Relaxed point defects in KAg3O4 (Pm-3n)

Each is one defect in a periodic cell, named by the atoms that it adds and removes. Nearby atoms may have rearranged, and its site needn't be the most stable one. Unless it was free, the lattice is the bulk crystal's, which may come from another functional.

One O vacancy (Ag24K8O31), relaxed in r2SCAN:
63
Lattice="5.9839 -5.9839 -5.9839 5.9839 5.9839 -5.9839 5.9839 5.9839 5.9839" pbc="T T T"
O 10.487 1.461 -10.454
Ag 10.498 -0.025 -8.963
O 7.486 1.49 -7.48
O 10.47 1.496 -7.479
O 13.446 1.531 -7.495
Ag 11.955 3.017 -7.506
Ag 9.001 -1.522 -5.996
K 5.984 -0.01 -5.982
Ag 8.979 1.496 -5.987
Ag 8.988 4.514 -6.009
Ag 14.96 4.488 -5.984
Ag 5.98 -2.988 -4.488
O 7.515 -1.511 -4.506
O 7.482 1.496 -4.49
O 10.472 1.502 -4.494
O 13.462 1.498 -4.488
Ag 6.003 3.006 -4.507
Ag 11.965 2.995 -4.488
O 4.507 4.484 -4.489
O 7.498 4.503 -4.523
O 10.473 4.487 -4.488
O 13.457 4.488 -4.482
O 10.456 7.462 -4.453
O 13.464 7.478 -4.486
K 3.002 -2.992 -2.994
Ag 7.499 -0.014 -3.011
Ag 10.472 0 -2.992
Ag 4.488 0.057 -3.049
K 2.991 2.99 -2.982
K 8.974 3.002 -2.992
Ag 7.48 5.98 -2.988
Ag 10.446 5.971 -2.967
Ag 13.464 5.981 -2.989
O 4.605 1.496 -1.613
O 7.481 -1.492 -1.515
O 4.488 -1.446 -1.546
O 7.514 1.462 -1.496
O 10.468 1.495 -1.477
O 13.429 1.514 -1.481
Ag 6.041 2.935 -1.496
Ag 11.943 3.004 -1.47
O 4.538 4.438 -1.496
O 13.464 4.489 -1.497
O 10.453 7.481 -1.492
Ag 11.968 8.976 -1.496
O 7.48 4.371 -1.379
O 10.422 4.488 -1.446
K 0.016 0.016 0.016
K 5.974 0.002 0
Ag 2.996 1.496 -0.004
Ag 8.99 1.477 0.019
K 5.986 5.984 -0.01
Ag 8.957 7.499 -0.014
Ag 8.919 4.488 0.057
Ag 5.969 2.973 1.515
O 4.492 4.469 1.497
O 7.445 4.488 1.53
O 10.355 4.605 1.496
O 10.472 7.514 1.462
K 2.976 2.976 2.976
Ag 7.461 6.003 3.006
O 4.488 4.488 4.488
O 7.479 4.507 4.484
